Relaxed structures: Cs3PS3

In Cs3PS3, every P atom was replaced by As or Sb. Each began in the structure of Cs3PS3, and the atoms and the lattice relaxed within its symmetry.

Cs3AsS3 (R3m), relaxed in PBEsol:
{"group": "R3m", "cell": {"a": 10.864, "c": 6.955}, "sites": [["As", "3a", 0, 0, 0.6234], ["Cs", "9b", 0.0574, 0.5287, 0.6666], ["S", "9b", 0.1101, 0.2203, 0.4954]]}

Cs3AsS3 (R3m), relaxed in r2SCAN+D4:
{"group": "R3m", "cell": {"a": 10.928, "c": 7.075}, "sites": [["As", "3a", 0, 0, 0.621], ["Cs", "9b", 0.0613, 0.5307, 0.6671], ["S", "9b", 0.1093, 0.2187, 0.4958]]}

Cs3SbS3 (R3m), unstable to distortion according to a learned potential, relaxed in PBEsol:
{"group": "R3m", "cell": {"a": 11.152, "c": 7.029}, "sites": [["Cs", "9b", 0.0464, 0.5232, 0.6681], ["S", "9b", 0.1033, 0.5516, 0.1583], ["Sb", "3a", 0, 0, 0.6305]]}

Cs3SbS3 (R3m), unstable to distortion according to a learned potential, relaxed in r2SCAN+D4:
{"group": "R3m", "cell": {"a": 11.219, "c": 7.16}, "sites": [["Cs", "9b", 0.0501, 0.5251, 0.6687], ["S", "9b", 0.1049, 0.5524, 0.1585], ["Sb", "3a", 0, 0, 0.6277]]}
